Relaxed surfaces of NaCr2W2OF11 (C2)

Miller indices refer to the conventional cell with roughly a = 9.0 Å, b = 5.2 Å, c = 9.9 Å, beta = 107.5°. A slab's termination, or an adsorbate's site, needn't be the most stable one. Unless it was free, the lattice is the bulk crystal's, which may come from another functional.

A (111) slab (6 Cr, 33 F, 3 Na, 3 O and 6 W atoms, net moment 1.1 μB), relaxed in r2SCAN+U with the first 22 atoms held:
51
Lattice="5.3169 0 0 0.1512 11.2395 0 0 0 26.6704" pbc="T T F"
F 3.215 5.107 11.294
Na 2.705 2.523 11.38
F 4.914 2.545 11.386
F 4.87 8.159 11.385
F 3.299 11.09 11.493
F 1.137 4.147 12.883
F 1.713 7.147 12.914
O 1.585 1.479 12.989
F 1.191 10.101 13.126
Cr 2.589 0.007 13.345
Cr 0.134 2.533 13.276
W 2.746 5.393 13.296
W 5.411 8.354 13.373
F 4.239 1.033 13.635
F 3.83 3.661 13.58
F 4.372 6.6 13.727
F 3.85 9.641 13.775
F 0.512 2.586 15.177
Na 0.002 0.002 15.263
F 2.211 0.024 15.27
F 2.167 5.638 15.268
F 0.596 8.569 15.377
Na 5.341 5.506 7.398
F 0.443 7.683 7.429
F 2.18 5.045 7.538
O 4.287 4.087 8.875
F 3.733 6.734 8.996
F 4.372 9.755 9.136
F 3.586 1.453 9.291
Cr 2.759 5.076 9.303
Cr 5.2 2.635 9.413
W 5.387 7.92 9.38
F 0.921 0.855 9.529
W 2.732 10.913 9.565
F 1.63 3.508 9.681
F 1.14 6.189 9.717
F 1.736 9.154 9.701
F 4.369 4.589 16.733
F 3.915 1.669 16.789
F 3.894 7.586 16.944
W 0.108 2.883 17.183
Cr 0.143 8.705 17.213
O 4.534 10.222 17.179
W 2.801 5.872 17.255
Cr 2.942 11.176 17.31
F 1.695 4.035 17.399
F 1.227 1.233 17.537
F 1.153 7.009 17.591
F 1.752 9.647 17.687
F 4.88 3.001 18.95
F 3.423 5.957 19.064

A (101) slab (8 Cr, 44 F, 4 Na, 4 O and 8 W atoms), relaxed in r2SCAN+U with the first 26 atoms held:
68
Lattice="5.3614 0 0 0 15.3692 0 0 0 26.8863" pbc="T T F"
F 3.168 11.678 11.893
O 2.217 0 12.035
Na 5.357 0 12.035
F 2.114 7.685 12.035
W 2.695 9.672 11.979
Cr 2.661 13.608 11.984
Cr 2.661 1.761 12.085
W 2.695 5.698 12.091
F 3.168 3.691 12.176
F 1.112 13.113 13.043
F 4.238 1.49 13.22
F 4.3 9.097 13.153
F 1.141 5.168 13.364
F 3.822 13.827 13.522
F 1.557 2.136 13.666
F 1.619 9.898 13.733
F 3.792 5.883 13.843
F 0.487 15.304 14.71
Cr 5.342 1.866 14.801
W 0.014 13.298 14.796
Na 2.676 3.626 14.851
O 4.897 3.626 14.851
Cr 5.342 5.387 14.902
W 0.014 9.324 14.907
F 4.795 11.311 14.851
F 0.487 7.318 14.993
F 0.195 2.227 7.319
F 0.93 5.751 7.645
F 1.545 10.196 8.129
F 3.676 6.633 8.471
O 4.876 11.702 8.921
F 0.414 0.068 9.118
W 0.004 2.087 9.187
W 5.309 6.075 9.19
Cr 0.079 10.004 9.204
Cr 5.32 13.492 9.24
F 4.787 4.075 9.271
F 0.454 8.043 9.257
Na 2.714 11.52 9.343
F 3.759 9.568 10.198
F 1.721 13.235 10.328
F 1.504 5.488 10.388
F 3.928 1.572 10.611
F 1.069 10.254 10.811
F 4.204 13.921 10.871
F 1.098 2.198 10.978
F 4.401 6.266 11.037
F 1.722 12.73 15.848
F 3.779 1.428 15.909
F 1.523 5.075 16.015
F 3.749 8.741 16.075
F 1.249 2.055 16.274
F 4.185 13.508 16.499
F 4.403 5.761 16.559
F 1.078 9.427 16.688
Na 0.033 7.474 17.543
Cr 2.64 5.504 17.647
F 3.134 10.953 17.628
F 2.106 14.921 17.615
W 2.684 1.54 17.7
Cr 2.76 8.991 17.682
W 2.628 12.92 17.695
F 3.095 3.559 17.767
O 2.196 7.294 17.965
F 0.995 12.361 18.413
F 4.226 8.8 18.756
F 3.608 13.244 19.241
F 2.872 1.4 19.568

A (110) slab (6 Cr, 33 F, 3 Na, 3 O and 6 W atoms), relaxed in r2SCAN+U with the first 19 atoms held:
51
Lattice="5.3169 0 0 -2.5519 9.5442 0 0 0 28.2741" pbc="T T F"
Cr 2.651 8.046 11.717
F 1.102 6.91 11.983
F 3.126 1.603 12.341
F -1.557 6.755 12.764
W 0.005 5.416 12.92
F 1.623 4.126 12.992
Na 0.064 8.822 13.472
F 2.273 8.845 13.468
F -1.034 3.957 13.957
W 2.656 2.679 14.055
F 1.048 1.372 14.184
F 0.507 6.426 14.663
F 3.741 1.213 15.019
Cr 0.044 0.058 15.2
O -1.056 8.523 15.366
F 2.077 3.705 15.756
F 1.598 8.379 16.138
Cr -0.052 7.323 16.291
F -1.601 6.188 16.557
F 0.934 6.203 7.498
F 3.133 7.701 7.514
F 0.418 2.449 7.855
W 2.487 6.215 8.479
Na 0.048 0.343 8.588
F -1.254 5.026 8.683
F -0.362 9.494 8.982
W -0.04 3.404 9.538
F 1.589 4.755 9.529
F 3.711 2.077 9.573
F 3.226 6.854 10.183
F 1.121 1.969 10.431
Cr 2.735 0.717 10.569
O 1.701 9.178 10.661
F -0.645 4.394 11.268
F -1.003 9.051 11.572
F 0.442 1.011 16.899
F 1.14 6.003 17.332
W 2.687 4.655 17.494
F 4.288 3.239 17.582
Na 2.593 7.946 18.019
F -0.465 8.055 17.991
F 1.682 3.173 18.535
F 3.823 0.656 18.7
W 0.062 1.931 18.659
F 3.179 5.542 19.282
F 1.214 0.677 19.597
Cr 0.358 8.999 20.066
F -0.477 2.848 20.199
O 1.879 7.915 20.154
Cr 3.36 6.995 20.657
F -0.713 8.187 21.519

A (010) slab (8 Cr, 44 F, 4 Na, 4 O and 8 W atoms), relaxed in r2SCAN+U with the first 26 atoms held:
68
Lattice="9.1833 0 0 -2.955 9.4272 0 0 0 26.0206" pbc="T T F"
F 3.114 4.714 11.064
O 0 0 11.166
Na 4.592 0 11.626
Cr 7.762 1.04 11.61
W 4.649 3.451 11.644
W 1.579 5.976 11.644
Cr -1.533 8.387 11.61
F 6.181 2.152 12.117
F 0.047 7.275 12.117
F 3.428 2.18 12.742
F 2.801 7.247 12.742
F -0.305 2.121 12.771
F 6.534 7.307 12.771
F 1.904 0.022 13.187
F 1.313 4.697 13.249
F 4.916 4.73 13.249
F 4.324 9.405 13.187
F -1.477 4.714 13.744
O 4.592 0 13.847
Na 0 0 14.306
Cr 3.17 1.04 14.291
W 0.058 3.451 14.325
W 6.171 5.976 14.325
Cr 3.058 8.387 14.291
F 1.59 2.152 14.798
F 4.639 7.275 14.798
Na 0.002 0.001 7.086
F 0.086 2.45 7.205
F 6.143 6.978 7.206
F 2.002 0.103 7.802
F 4.231 9.325 7.807
O 4.594 0 8.39
F -1.477 4.714 8.477
W 0.057 3.352 8.935
W 6.172 6.075 8.935
Cr 3.168 0.922 8.952
Cr 3.063 8.505 8.954
F 1.829 2.385 9.234
F 4.399 7.04 9.236
F 4.333 2.055 10.112
F 1.895 7.373 10.112
F 8.009 2.456 10.262
F -1.779 6.971 10.262
F 2.663 0.002 10.533
F 3.565 9.426 10.534
F 0.38 4.657 10.562
F 5.85 4.769 10.563
F 4.307 2.322 15.33
F 1.92 7.104 15.33
F 7.93 2.362 15.429
F -1.701 7.064 15.429
F 2.903 0.115 15.944
F 5.763 4.593 15.891
F 0.464 4.835 15.891
F 3.322 9.312 15.945
F 3.113 4.713 16.454
O 6.225 9.425 16.614
Cr 7.703 1.024 16.928
Cr -1.477 8.402 16.928
W 4.601 3.392 17.018
W 1.627 6.035 17.018
Na 4.59 0 17.418
F 6.051 2.049 17.567
F 0.177 7.38 17.567
F 3.517 2.082 17.889
F 2.71 7.344 17.889
F 4.924 4.46 18.523
F 1.303 4.967 18.523

A (20-1) slab (12 Cr, 66 F, 6 Na, 6 O and 12 W atoms), relaxed in r2SCAN+U with the first 36 atoms held:
102
Lattice="9.9367 0 0 -2.8928 10.3252 0 0 0 28.392" pbc="T T F"
F 2.596 4.1 11.934
F 1.15 9.262 11.934
F 8.455 0.752 12.324
F 7.009 5.915 12.324
Cr 6.943 1.966 12.617
Cr 5.496 7.128 12.617
F 5.401 3.143 12.676
F 3.954 8.305 12.676
F -0.524 4.915 12.998
F -1.97 10.078 12.998
F 6.047 0.509 13.532
F 4.601 5.671 13.532
F 2.874 1.907 13.706
W 3.698 3.806 13.662
F 1.427 7.07 13.706
W 2.252 8.968 13.662
O 7.576 2.604 14.196
Na 6.976 4.743 14.196
O 6.129 7.767 14.196
Na 5.53 9.906 14.196
W 1.774 0.483 14.73
F 2.019 4.452 14.686
W 0.328 5.645 14.73
F 0.572 9.614 14.686
F 0.034 1.608 14.86
F -1.413 6.771 14.86
F 4.805 3.624 15.394
F 3.359 8.787 15.394
F -0.782 4.194 15.716
F -2.229 9.357 15.716
Cr 8.448 2.387 15.775
Cr 7.002 7.55 15.775
F 7.787 0.565 16.068
F 6.34 5.727 16.068
F 2.563 1.306 16.458
F 1.117 6.469 16.458
F 4.083 1.637 7.575
F 7.881 3.366 7.763
F 3.426 8.176 7.872
F 5.256 5.762 8.011
Na 9.246 1.812 8.239
F 6.616 0.906 8.262
F 1.227 2.607 8.421
Cr 6.727 4.584 8.455
F -0.372 7.667 8.537
Cr 4.641 9.547 8.822
W 4.963 1.45 9.211
F 5.434 3.43 9.183
F 2.626 4.972 9.248
F 5.486 7.888 9.21
F 1.581 9.819 9.24
W 3.839 6.653 9.257
Na 7.567 7.749 9.386
O 8.946 0.145 9.652
O 7.529 5.518 9.679
W 1.745 3.344 10.197
W 0.428 8.38 10.22
F 3.408 1.996 10.267
F 0.041 4.505 10.292
F -1.356 9.53 10.3
F 2.238 7.376 10.357
F 6.055 1.236 10.879
F 4.695 6.068 11.036
F 0.755 1.761 11.103
Cr 9.903 0.003 11.212
F -0.748 6.961 11.189
Cr 8.469 5.168 11.27
F 7.76 3.368 11.497
F 6.387 8.494 11.546
F 7.024 3.159 16.885
F 5.535 8.254 16.866
Cr 5.465 4.295 17.128
F 5.368 0.304 17.235
F 3.902 5.435 17.242
Cr 4.061 9.532 17.178
F -1.72 7.078 17.376
F -0.372 2.186 17.516
F 4.601 2.854 18.083
F 1.515 4.256 18.095
F 3.102 8.115 18.112
F -0.299 9.52 18.09
W 3.67 0.968 18.173
W 2.208 6.235 18.197
O 6.068 5.085 18.719
O 4.801 10.16 18.734
Na 4.957 7.023 18.877
F 1.919 1.699 19.143
F -1.119 4.205 19.07
F 0.633 7.206 19.132
W -1.273 8.034 19.148
W 0.426 2.951 19.18
F 6.617 8.226 19.258
Cr 6.456 10.095 19.626
F 4.499 0.592 19.947
F 3.281 6.06 19.867
Cr 7.216 4.691 19.96
Na 6.532 1.071 20.152
F 9.234 1.64 20.263
F 7.978 6.434 20.3
F -1.692 9.569 20.524
F 6.773 3.109 20.724
F 0.878 3.811 20.776
